Relaxed surfaces of Nb5Ge3 (I4/mcm)

Miller indices refer to the conventional cell with roughly a = 6.7 Å, c = 12.0 Å. A slab's termination, or an adsorbate's site, needn't be the most stable one. Unless it was free, the lattice is the bulk crystal's, which may come from another functional.

A (112) slab (18 Ge and 30 Nb atoms), relaxed in r2SCAN with the first 16 atoms held:
48
Lattice="7.6498 0 0 0 9.4545 0 0 0 25.015" pbc="T T F"
Ge 0.676 7.091 11.107
Nb 2.899 5.546 11.238
Nb 2.899 8.635 11.238
Nb 5.705 7.091 11.48
Nb 0 0 11.966
Nb 0 4.727 11.966
Nb 1.944 2.364 12.452
Nb 4.751 0.819 12.694
Nb 4.751 3.908 12.694
Ge 6.974 2.364 12.826
Nb 0.932 7.091 13.741
Ge 2.364 0 13.824
Ge 2.364 4.727 13.824
Ge 6.189 5.821 13.824
Ge 6.189 8.361 13.824
Nb 3.797 7.091 13.908
Ge 3.495 2.364 7.084
Nb 5.816 1.015 7.767
Nb 5.816 3.713 7.767
Nb 0.772 2.364 7.856
Nb 3.057 0.064 8.319
Nb 3.057 4.664 8.319
Ge 2.106 7.091 8.568
Nb 4.814 7.091 8.863
Nb 7.596 5.493 9.101
Nb 7.596 8.689 9.101
Nb 3.826 2.364 9.953
Ge 1.476 1.084 10.086
Ge 1.476 3.643 10.086
Ge 5.244 0.006 10.155
Nb 6.725 2.364 10.235
Ge 5.244 4.721 10.155
Ge 5.371 2.364 14.756
Nb 0.012 0.841 14.882
Nb 0.012 3.887 14.882
Nb 2.782 2.364 15.21
Nb 4.764 4.741 15.791
Nb 4.764 9.441 15.791
Nb 6.744 7.091 16.149
Nb 1.858 5.497 16.368
Nb 1.858 8.685 16.368
Ge 3.961 7.091 16.717
Nb 5.662 2.364 17.229
Nb 0.889 2.364 17.279
Ge 7.069 0.043 17.396
Ge 7.069 4.684 17.396
Ge 3.257 1.109 17.688
Ge 3.257 3.619 17.688

A (213) slab (30 Ge and 50 Nb atoms), relaxed in r2SCAN with the first 26 atoms held:
80
Lattice="7.6498 0 0 2.9212 14.6607 0 0 0 26.1648" pbc="T T F"
Nb 7.65 13.718 10.985
Nb 2.784 1.468 11.114
Nb 3.797 6.367 11.066
Ge 6.974 11.214 11.217
Nb 7.627 3.023 11.272
Ge 6.189 7.617 11.307
Nb 4.751 12.742 11.482
Ge 2.364 8.675 11.584
Nb 4.729 3.631 12.184
Ge 10.014 13.247 12.783
Nb 7.627 9.18 12.886
Nb 1.83 4.239 13.095
Ge 5.404 10.708 13.15
Ge 6.189 14.305 13.06
Nb 5.661 0.894 13.301
Nb 6.673 5.794 13.253
Nb 4.729 8.203 13.382
Nb 0.875 0.852 13.463
Nb 2.784 10.613 13.511
Ge 4.053 5.699 13.614
Ge 3.268 2.102 13.704
Nb 7.627 12.168 13.669
Nb 1.83 7.226 13.879
Ge 7.093 3.16 13.981
Nb 4.729 12.776 14.58
Ge 7.093 7.732 15.18
Nb 3.21 14.615 7.616
Ge 8.347 7.107 8.082
Ge 5.279 9.606 8.106
Ge 9.094 10.631 8.067
Ge 6.847 2.201 8.258
Nb 2.916 5.671 8.403
Nb 4.682 0.626 8.525
Ge 9.038 13.096 8.571
Nb 1.901 2.138 8.666
Nb 7.813 4.611 8.68
Nb 5.607 7.027 8.787
Nb 3.814 11.84 8.825
Nb 6.706 11.794 8.81
Nb 2.845 8.556 8.936
Nb 4.68 3.571 9.234
Ge 5.305 14.115 9.153
Nb 7.585 9.147 9.669
Nb 7.625 0.024 10.343
Ge 2.335 4.11 10.462
Ge 6.207 5.161 10.623
Ge 5.487 1.575 10.756
Nb 8.567 6.435 10.825
Nb 4.697 9.763 10.756
Nb 9.56 11.331 10.813
Nb 4.727 3.67 15.285
Ge 2.473 5.234 15.507
Ge 3.244 8.784 15.463
Nb 9.467 13.396 15.553
Nb 3.784 0.292 15.652
Nb 5.655 10.029 15.699
Nb 1.821 2.695 15.854
Nb 8.533 9.975 15.931
Ge 1.063 0.183 16.007
Nb 7.546 5.084 15.957
Nb 4.755 6.659 16.008
Ge 3.243 11.247 16.154
Ge 7.097 12.287 16.268
Nb 6.585 1.775 16.425
Nb 1.861 7.264 17.106
Nb 4.785 12.841 17.52
Ge 4.229 2.283 17.671
Nb 6.612 7.853 17.839
Nb 2.748 4.584 17.927
Nb 5.645 4.632 17.871
Nb 3.853 9.381 17.981
Nb 9.281 11.858 18.11
Nb 7.464 14.169 18.098
Nb 1.939 1.169 18.209
Ge 8 3.256 18.2
Ge 10.165 14.346 18.271
Nb 6.551 10.753 18.358
Ge 4.161 6.804 18.648
Ge 8.009 5.734 18.67
Ge 8.764 9.323 18.676

A (310) slab (30 Ge and 50 Nb atoms), relaxed in r2SCAN:
80
Lattice="12.0288 0 0 -6.0144 10.5705 0 0 0 24.2142" pbc="T T F"
Ge 0 2.065 7.261
Ge 0 5.811 7.542
Ge 6.014 0.476 7.646
Nb 4.195 2.378 7.795
Nb 7.834 2.378 7.795
Ge 6.014 4.232 7.798
Nb 3.775 5.844 7.879
Nb 8.254 5.844 7.879
Nb 0 8.381 7.897
Ge -3.168 8.529 7.887
Ge 3.168 8.529 7.887
Nb 6.014 8.455 7.903
Nb 1.773 0.455 8.352
Nb 10.256 0.455 8.352
Nb -1.801 3.772 8.379
Nb 1.801 3.772 8.379
Ge 6.014 6.365 9.367
Nb -1.816 6.693 9.616
Nb 1.816 6.693 9.616
Nb -1.807 10.196 9.561
Nb 1.807 10.196 9.561
Nb 6.014 2.146 9.873
Ge 6.014 10.045 9.908
Nb 0 2.125 10.029
Ge 0 4.771 10.01
Ge 3.013 2.11 10.101
Ge 9.016 2.11 10.101
Nb 4.203 4.615 10.279
Nb 7.826 4.615 10.279
Nb -4.237 8.102 10.395
Nb 4.237 8.102 10.395
Ge 0 8.394 10.451
Ge 6.014 0.098 11.547
Nb 1.811 0.322 11.713
Nb 10.217 0.322 11.713
Nb -1.791 3.878 11.79
Nb 1.791 3.878 11.79
Ge 6.014 3.727 11.982
Ge -3.006 6.342 12.107
Nb 0 6.342 12.107
Ge 3.006 6.342 12.107
Nb 6.014 6.342 12.107
Ge 6.014 8.957 12.232
Nb -1.791 8.807 12.424
Nb 1.791 8.807 12.424
Nb 4.203 1.792 12.502
Nb 7.826 1.792 12.502
Ge 0 2.016 12.667
Ge 0 4.29 13.763
Nb 4.237 4.582 13.819
Nb 7.792 4.582 13.819
Nb -4.203 8.069 13.935
Nb 4.203 8.069 13.935
Ge 3.002 0.005 14.114
Ge 9.027 0.005 14.114
Ge 0 7.913 14.204
Nb 0 10.56 14.186
Ge 6.014 2.64 14.306
Nb 6.014 10.538 14.341
Nb -1.816 5.992 14.598
Nb 1.816 5.992 14.598
Nb 1.807 2.488 14.654
Nb 10.222 2.488 14.654
Ge 6.014 6.319 14.847
Nb -1.801 8.912 15.835
Nb 1.801 8.912 15.835
Nb 4.241 1.659 15.862
Nb 7.787 1.659 15.862
Ge 3.168 4.155 16.327
Nb 6.014 4.23 16.311
Ge 8.861 4.155 16.327
Nb 0 4.303 16.317
Nb -3.775 6.841 16.336
Nb 3.775 6.841 16.336
Ge 6.014 8.453 16.416
Nb -4.195 10.307 16.419
Nb 4.195 10.307 16.419
Ge 0 1.638 16.569
Ge 0 6.874 16.672
Ge 6.014 0.049 16.953

A (110) slab (36 Ge and 60 Nb atoms), relaxed in r2SCAN with the first 38 atoms held:
96
Lattice="7.6498 0 0 3.6147 14.8665 0 0 0 28.9618" pbc="T T F"
Ge 6.189 1.858 11.843
Ge 7.997 9.292 11.843
Nb 1.83 4.445 12.117
Nb 4.706 6.705 12.117
Nb 3.637 11.878 12.117
Nb 6.513 14.139 12.117
Nb 0 0 12.936
Ge 2.364 1.858 12.936
Nb 4.729 3.717 12.936
Ge 7.093 5.575 12.936
Nb 1.807 7.433 12.936
Ge 4.172 9.292 12.936
Nb 6.536 11.15 12.936
Ge 8.9 13.008 12.936
Nb 4.751 0.728 13.756
Nb 7.627 2.989 13.756
Nb 6.558 8.161 13.756
Nb 9.435 10.422 13.756
Ge 3.268 5.575 14.03
Ge 5.075 13.008 14.03
Nb 1.944 0.486 15.3
Ge 6.974 0.86 15.3
Ge 5.404 2.857 15.3
Nb 2.784 3.23 15.3
Nb 5.661 5.491 15.3
Nb 8.525 5.659 15.3
Nb 3.752 7.92 15.3
Ge 8.782 8.293 15.3
Ge 7.212 10.29 15.3
Nb 4.592 10.664 15.3
Nb 7.468 12.924 15.3
Nb 10.333 13.092 15.3
Ge 3.268 5.575 16.57
Ge 5.075 13.008 16.57
Nb 4.751 0.728 16.845
Nb 7.627 2.989 16.845
Nb 6.558 8.161 16.845
Nb 9.435 10.422 16.845
Nb 4.778 0.748 7.799
Nb 6.585 8.181 7.799
Ge 2.381 1.851 8.197
Nb 4.551 3.682 8.25
Ge 7.09 5.593 8.198
Ge 4.188 9.284 8.197
Nb 6.358 11.116 8.25
Ge 8.897 13.027 8.198
Nb 9.382 7.27 8.25
Nb 11.19 14.704 8.25
Ge 6.555 2.147 8.955
Ge 8.362 9.58 8.955
Nb 1.693 4.336 9.195
Nb 4.759 6.747 9.18
Nb 3.5 11.769 9.195
Nb 6.566 14.181 9.18
Nb 0.929 1.737 10.601
Nb 3.846 1.919 10.578
Nb 6.635 4.21 10.601
Ge 4.024 4.545 10.561
Ge 2.447 6.553 10.561
Nb 7.502 7 10.579
Nb 2.736 9.17 10.601
Nb 5.653 9.352 10.578
Nb 8.442 11.643 10.601
Ge 5.832 11.979 10.561
Ge 4.254 13.987 10.561
Nb 9.31 14.433 10.579
Ge 2.358 1.861 17.621
Ge 7.094 5.568 17.62
Ge 4.165 9.294 17.621
Ge 8.902 13.001 17.62
Nb 4.717 3.737 17.705
Nb 1.824 7.418 17.705
Nb 6.525 11.17 17.705
Nb 3.632 14.851 17.705
Nb 4.685 6.688 18.495
Nb 6.492 14.121 18.495
Nb 1.83 4.445 18.587
Nb 3.637 11.878 18.587
Ge 6.214 1.878 18.765
Ge 8.022 9.311 18.765
Nb 3.824 1.984 19.839
Nb 7.561 6.963 19.839
Nb 5.631 9.417 19.839
Nb 9.368 14.396 19.839
Nb 0.946 1.676 19.887
Nb 6.581 4.24 19.887
Nb 2.754 9.109 19.887
Nb 8.388 11.674 19.887
Ge 4.038 4.599 20.322
Ge 2.503 6.554 20.321
Ge 5.846 12.033 20.322
Ge 4.31 13.987 20.321
Nb 5.125 7.034 21.079
Nb 6.932 14.467 21.079
Ge 6.184 1.854 21.29
Ge 7.991 9.287 21.29

A (114) slab (30 Ge and 50 Nb atoms), relaxed in r2SCAN with the first 28 atoms held:
80
Lattice="9.4545 0 0 4.7273 11.2054 0 0 0 26.9496" pbc="T T F"
Nb 7.091 1.673 11.618
Ge 5.821 9.211 11.783
Ge 8.361 9.211 11.783
Nb 2.364 5.544 11.948
Nb 2.364 0.291 12.497
Ge 11.818 8.139 12.465
Nb 5.546 4.241 12.777
Nb 8.635 4.241 12.777
Ge 4.727 1.614 13.051
Ge 9.455 1.614 13.051
Nb 4.727 7.217 13.051
Nb 9.455 7.217 13.051
Nb 10.274 10.193 13.326
Nb 13.363 10.193 13.326
Nb 2.364 2.938 13.606
Ge 7.091 6.294 13.638
Nb 7.091 8.89 14.155
Ge 3.634 5.222 14.32
Ge 10.548 5.222 14.32
Nb 7.091 1.555 14.485
Ge 7.091 4.151 15.002
Nb 11.818 7.507 15.035
Nb 0.819 0.252 15.314
Nb 3.908 0.252 15.314
Nb 4.727 3.228 15.589
Nb 9.455 3.228 15.589
Ge 4.727 8.831 15.589
Ge 9.455 8.831 15.589
Ge 7.091 5.137 7.226
Nb 11.818 8.001 7.931
Ge 4.694 9.484 7.918
Ge 9.488 9.484 7.918
Nb 0.859 0.771 7.976
Nb 3.868 0.771 7.976
Ge 2.364 3.042 7.956
Nb 4.753 4.161 8.114
Nb 9.428 4.161 8.114
Nb 5.571 6.909 8.424
Nb 8.611 6.909 8.424
Nb 11.818 10.701 8.675
Ge 5.866 1.984 9.017
Ge 8.316 1.984 9.017
Nb 2.364 5.53 9.125
Nb 7.091 9.442 9.309
Nb 7.091 4.265 9.883
Ge 2.364 0.976 10.006
Nb 3.892 8.17 10.259
Nb 10.29 8.17 10.259
Nb 4.736 0.002 10.492
Nb 9.446 0.002 10.492
Ge 4.722 5.565 10.555
Ge 9.46 5.565 10.555
Nb 3.933 2.968 10.719
Nb 10.249 2.968 10.719
Nb 7.091 6.917 11.051
Ge 11.818 10.294 11.161
Nb 5.542 6.242 15.834
Nb 8.64 6.242 15.834
Ge 2.364 2.214 16.151
Nb 11.818 10.124 16.192
Nb 2.364 4.889 16.694
Ge 5.795 1.207 16.866
Ge 8.387 1.207 16.866
Nb 7.091 8.894 17.003
Nb 7.091 3.48 17.489
Nb 3.972 7.482 17.814
Nb 10.21 7.482 17.814
Ge 2.364 0.198 18.114
Ge 4.822 4.887 18.127
Ge 9.36 4.887 18.127
Nb 4.654 10.36 18.109
Nb 9.527 10.36 18.109
Nb 3.899 2.44 18.259
Nb 10.282 2.44 18.259
Nb 7.091 6.417 18.303
Ge 11.818 9.286 18.921
Nb 7.091 0.695 19.041
Nb 2.364 4.582 19.279
Ge 5.839 8.462 19.484
Ge 8.343 8.462 19.484

A (102) slab (30 Ge and 50 Nb atoms), relaxed in r2SCAN:
80
Lattice="6.6853 0 0 0 17.9852 0 0 0 24.9815" pbc="T T F"
Ge 1.02 2.237 7.212
Ge 5.665 11.229 7.212
Nb 5.459 8.368 7.657
Nb 1.227 17.36 7.657
Ge 6.645 6.023 8.011
Ge 0.041 15.015 8.011
Nb 3.377 1.665 8.146
Nb 2.274 4.402 8.079
Nb 3.308 10.658 8.146
Nb 4.412 13.395 8.079
Ge 5.836 0.903 8.174
Ge 0.849 9.896 8.174
Nb 2.12 7.614 8.306
Nb 4.566 16.607 8.306
Nb 5.729 3.535 8.799
Nb 0.956 12.528 8.799
Nb 4.378 5.988 9.602
Nb 2.308 14.981 9.602
Ge 4.105 8.743 9.706
Ge 2.581 17.735 9.706
Nb 1.126 1.922 10.051
Nb 6.637 8.073 10.144
Nb 5.559 10.914 10.051
Nb 0.049 17.066 10.144
Ge 3.402 3.501 10.292
Ge 3.283 12.493 10.292
Nb 1.113 5.06 10.399
Nb 5.572 14.053 10.399
Nb 4.575 1.088 10.793
Nb 2.11 10.08 10.793
Ge 2.381 7.361 10.888
Ge 4.304 16.354 10.888
Nb 5.632 3.514 11.857
Ge 5.778 6.233 11.85
Nb 1.053 12.507 11.857
Ge 0.907 15.226 11.85
Nb 4.398 8.457 12.348
Nb 2.287 17.45 12.348
Ge 0.068 1.064 12.491
Nb 3.343 5.56 12.491
Ge 6.617 10.056 12.491
Nb 3.343 14.553 12.491
Nb 2.287 2.662 12.634
Nb 4.398 11.655 12.634
Ge 0.907 4.887 13.131
Nb 1.053 7.606 13.125
Ge 5.778 13.879 13.131
Nb 5.632 16.598 13.125
Ge 4.304 3.759 14.094
Ge 2.381 12.752 14.094
Nb 4.575 1.04 14.189
Nb 2.11 10.032 14.189
Nb 5.572 6.06 14.582
Nb 1.113 15.052 14.582
Ge 3.283 7.619 14.69
Ge 3.402 16.612 14.69
Nb 0.049 3.047 14.838
Nb 6.637 12.04 14.838
Nb 1.126 0.206 14.93
Nb 5.559 9.198 14.93
Ge 2.581 2.377 15.275
Ge 4.105 11.37 15.275
Nb 2.308 5.132 15.38
Nb 4.378 14.124 15.38
Nb 0.956 7.585 16.183
Nb 5.729 16.577 16.183
Nb 4.566 3.506 16.676
Nb 2.12 12.498 16.676
Nb 3.377 0.462 16.835
Ge 5.836 1.224 16.808
Nb 3.308 9.455 16.835
Ge 0.849 10.217 16.808
Nb 4.412 6.718 16.903
Nb 2.274 15.71 16.903
Ge 0.041 5.097 16.971
Ge 6.645 14.09 16.971
Nb 1.227 2.752 17.325
Nb 5.459 11.745 17.325
Ge 5.665 8.883 17.769
Ge 1.02 17.876 17.769

A (211) slab (24 Ge and 40 Nb atoms), relaxed in r2SCAN with the first 23 atoms held:
64
Lattice="7.6498 0 0 -1.1139 12.1106 0 0 0 26.3284" pbc="T T F"
Nb 4.729 3.422 11.272
Ge 6.189 1.284 11.553
Ge -0.438 10.397 11.662
Nb 4.592 10.74 11.808
Ge 7.093 5.133 11.998
Nb 1.83 3.772 12.311
Nb 6.558 7.834 12.253
Nb 0.932 0.711 12.69
Nb 1.807 6.844 12.723
Nb 3.797 0.866 12.756
Nb 1.785 9.915 13.135
Nb 4.706 5.854 13.193
Ge 4.172 8.554 13.448
Nb 6.673 2.947 13.638
Ge 4.053 3.291 13.784
Ge 6.189 0.292 13.893
Nb 6.536 10.265 14.174
Ge 0.347 8.128 14.455
Ge 2.483 5.13 14.564
Nb -0.137 5.473 14.709
Ge 1.25 11.976 14.899
Nb 1.83 2.567 15.154
Nb 3.637 10.616 15.212
Ge 6.979 1.769 7.762
Nb 0.317 4.395 7.904
Ge -0.465 6.994 7.854
Ge 0.376 10.826 7.913
Nb 1.852 1.304 8.092
Nb 1.608 8.562 8.334
Ge 5.393 3.546 8.522
Ge 3.274 6.512 8.458
Nb 2.781 3.826 9.111
Ge 4.207 10.476 9.138
Nb 4.754 1.058 9.442
Nb 6.517 9.009 9.466
Nb 5.655 5.876 9.747
Nb 6.522 12.108 9.731
Nb 0.922 6.116 9.998
Nb -0.067 3.082 10.228
Nb 1.785 11.101 10.241
Ge 2.328 1.679 10.621
Nb 3.753 8.216 10.692
Ge 1.144 8.578 10.86
Ge 3.308 5.603 10.96
Nb 2.734 7.553 15.519
Nb 4.727 1.557 15.697
Nb 5.666 7.704 15.679
Nb 4.701 4.637 16.008
Nb 7.573 0.55 16.062
Ge 7.101 3.282 16.211
Nb 0.742 9.864 16.469
Ge 5.765 10.161 16.791
Nb 1.76 4.958 17.068
Ge 0.688 7.361 17.347
Nb 2.787 0.271 17.435
Ge 3.318 2.896 17.636
Nb 3.321 9.251 17.612
Nb 6.657 5.377 17.782
Ge 4.185 6.626 17.781
Ge 4.209 11.894 17.956
Nb 0.839 2.348 18.232
Nb 5.783 2.338 18.235
Nb 6.162 8.249 18.394
Nb -0.752 11.869 18.603
